Relaxed structures: InP0.9375Sb0.0625/InP on InP(110)

Each layer is strained to the substrate's lattice, and an alloy is one quasirandom cell.

A superlattice of the two layers (In64P62Sb2), relaxed in r2SCAN:
128
Lattice="8.3226 0 0 0 11.77 0 0 0 33.4873" pbc="T T T"
P 2.081 4.407 1.008
In 0.01 5.868 1.036
In 4.152 5.868 1.036
P 6.242 10.298 1.006
In 0.003 0.001 1.076
In 4.158 0.001 1.076
P 6.242 4.409 1.064
P 2.081 10.295 1.074
In 6.242 8.707 2.984
P 0.024 1.518 3.136
P 4.137 1.518 3.136
In 2.081 3.008 3.124
P 0.031 7.308 3.132
P 4.13 7.308 3.132
In 6.242 2.959 3.167
In 2.081 8.835 3.162
Sb 6.242 10.284 5.226
In 0.122 0.125 5.259
In 4.04 0.125 5.259
P 2.081 4.418 5.257
P 6.242 4.414 5.268
In 4.163 5.892 5.261
In 8.321 5.891 5.261
P 2.081 10.296 5.265
P 0.019 1.506 7.391
P 4.142 1.506 7.391
In 2.081 2.986 7.377
In 6.242 2.955 7.366
P 0.027 7.319 7.384
P 4.134 7.319 7.384
In 2.081 8.84 7.37
In 6.242 8.726 7.478
In 0.006 0.007 9.468
In 4.156 0.007 9.468
P 2.081 4.41 9.467
P 6.242 4.411 9.467
In 0.017 5.86 9.467
In 4.144 5.86 9.467
P 2.081 10.298 9.467
P 6.242 10.3 9.467
P 0.019 1.507 11.544
P 4.142 1.507 11.544
In 6.242 8.726 11.455
In 2.081 2.987 11.557
In 6.242 2.956 11.569
P 0.027 7.319 11.551
P 4.134 7.319 11.551
In 2.081 8.841 11.565
In 0.122 0.127 13.676
In 4.039 0.127 13.676
P 2.081 4.418 13.677
P 6.242 4.415 13.667
In 4.163 5.891 13.673
In 8.321 5.891 13.673
P 2.081 10.297 13.67
Sb 6.242 10.286 13.707
P 0.024 1.52 15.799
P 4.137 1.52 15.799
In 2.081 3.01 15.813
In 6.242 2.96 15.768
P 0.031 7.309 15.802
P 4.13 7.309 15.802
In 2.081 8.837 15.773
In 6.242 8.709 15.949
In 0.003 0.003 17.859
In 4.159 0.003 17.859
P 2.081 4.411 17.926
P 6.242 4.41 17.871
In 0.009 5.87 17.899
In 4.152 5.87 17.899
P 2.081 10.296 17.861
P 6.242 10.298 17.928
P 4.165 1.457 19.957
P 8.319 1.457 19.957
In 2.081 2.919 19.979
In 6.242 2.936 19.954
P 4.164 7.36 19.968
P 8.32 7.36 19.968
In 2.081 8.829 19.955
In 6.242 8.835 20.004
P 2.081 4.406 22.049
P 6.242 4.408 22.039
In 0.001 5.881 22.045
In 4.16 5.881 22.045
P 2.081 10.295 22.042
In 0 11.767 22.047
In 4.161 11.767 22.047
P 6.242 10.301 22.076
P 0.001 1.469 24.129
P 4.16 1.469 24.129
In 2.081 2.94 24.131
In 6.242 2.94 24.126
P 0.001 7.349 24.129
P 4.16 7.349 24.129
In 2.081 8.824 24.127
In 6.242 8.819 24.141
P 2.081 4.41 26.211
P 6.242 4.408 26.211
In 0.001 5.88 26.211
In 4.161 5.88 26.211
P 2.081 10.294 26.211
P 6.242 10.297 26.211
In 0.001 11.768 26.211
In 4.161 11.768 26.211
P 0.001 1.469 28.294
P 4.16 1.469 28.294
In 2.081 2.94 28.291
In 6.242 2.94 28.297
P 0.001 7.349 28.293
P 4.16 7.349 28.293
In 2.081 8.823 28.296
In 6.242 8.819 28.281
P 6.242 10.299 30.346
P 2.081 4.407 30.373
P 6.242 4.407 30.384
In 0.001 5.881 30.379
In 4.161 5.881 30.379
P 2.081 10.294 30.381
In 0 11.765 30.375
In 4.162 11.765 30.375
In 2.081 2.916 32.44
In 6.242 8.834 32.419
P 4.166 1.456 32.465
P 8.318 1.456 32.465
In 6.242 2.935 32.468
P 4.164 7.359 32.456
P 8.32 7.359 32.456
In 2.081 8.827 32.467
